Relaxed surfaces of Ti4O5 (I4/m)

Miller indices refer to the conventional cell with roughly a = 6.6 Å, c = 4.1 Å. A slab's termination, or an adsorbate's site, needn't be the most stable one. Unless it was free, the lattice is the bulk crystal's, which may come from another functional.

A (001) slab with H added as an adsorbate (1 H, 25 O and 20 Ti atoms), relaxed in RPBE with the first 27 atoms held:
46
Lattice="6.6903 0 0 0 6.6903 0 0 0 23.1073" pbc="T T F"
O 3.345 3.345 5.909
O 2.134 0.645 6.009
O 6.045 2.134 6.009
O 0.645 4.557 6.009
O 4.557 6.045 6.009
Ti 4.127 1.388 6.263
Ti 1.388 2.563 6.263
Ti 5.303 4.127 6.263
Ti 2.563 5.303 6.263
Ti 1.893 0.683 8.119
Ti 6.007 1.893 8.119
Ti 0.683 4.798 8.119
Ti 4.798 6.007 8.119
O 0 0 8.236
O 3.971 1.307 8.25
O 1.307 2.72 8.25
O 5.383 3.971 8.25
O 2.72 5.383 8.25
O 2.095 0.64 10.304
Ti 4.065 1.447 10.304
O 6.05 2.095 10.304
Ti 1.447 2.625 10.304
O 3.345 3.345 10.304
Ti 5.243 4.065 10.304
O 0.64 4.595 10.304
Ti 2.625 5.243 10.304
O 4.595 6.05 10.304
O 0.012 0.001 12.391
O 3.987 1.301 12.356
O 1.315 2.752 12.362
O 5.362 3.954 12.354
O 2.702 5.433 12.369
Ti 1.899 0.726 12.478
Ti 6.022 1.893 12.476
Ti 0.656 4.796 12.481
Ti 4.801 5.988 12.462
Ti 4.111 1.397 14.338
Ti 5.339 4.149 14.345
Ti 1.417 2.566 14.352
O 4.581 6.054 14.523
O 2.13 0.639 14.559
O 6.048 2.142 14.563
O 3.369 3.33 14.598
O 0.641 4.577 14.578
Ti 2.557 5.296 14.606
H 2.636 5.232 16.358

A (001) slab (25 O and 20 Ti atoms), relaxed in RPBE with the first 27 atoms held:
45
Lattice="6.6903 0 0 0 6.6903 0 0 0 23.1073" pbc="T T F"
O 3.345 3.345 5.909
O 2.134 0.645 6.009
O 6.045 2.134 6.009
O 0.645 4.557 6.009
O 4.557 6.045 6.009
Ti 4.127 1.388 6.263
Ti 1.388 2.563 6.263
Ti 5.303 4.127 6.263
Ti 2.563 5.303 6.263
Ti 1.893 0.683 8.119
Ti 6.007 1.893 8.119
Ti 0.683 4.798 8.119
Ti 4.798 6.007 8.119
O 0 0 8.236
O 3.971 1.307 8.25
O 1.307 2.72 8.25
O 5.383 3.971 8.25
O 2.72 5.383 8.25
O 2.095 0.64 10.304
Ti 4.065 1.447 10.304
O 6.05 2.095 10.304
Ti 1.447 2.625 10.304
O 3.345 3.345 10.304
Ti 5.243 4.065 10.304
O 0.64 4.595 10.304
Ti 2.625 5.243 10.304
O 4.595 6.05 10.304
O 3.977 1.305 12.357
O 1.313 2.723 12.356
O 5.379 3.965 12.357
O 2.715 5.386 12.357
O 0.001 6.688 12.369
Ti 1.893 0.69 12.49
Ti 6.017 1.889 12.487
Ti 0.676 4.794 12.49
Ti 4.797 6.002 12.489
Ti 4.116 1.386 14.343
Ti 1.384 2.56 14.345
Ti 5.303 4.135 14.345
Ti 2.564 5.305 14.345
O 2.127 0.642 14.604
O 6.034 2.137 14.592
O 0.646 4.558 14.6
O 4.559 6.05 14.598
O 3.346 3.347 14.699
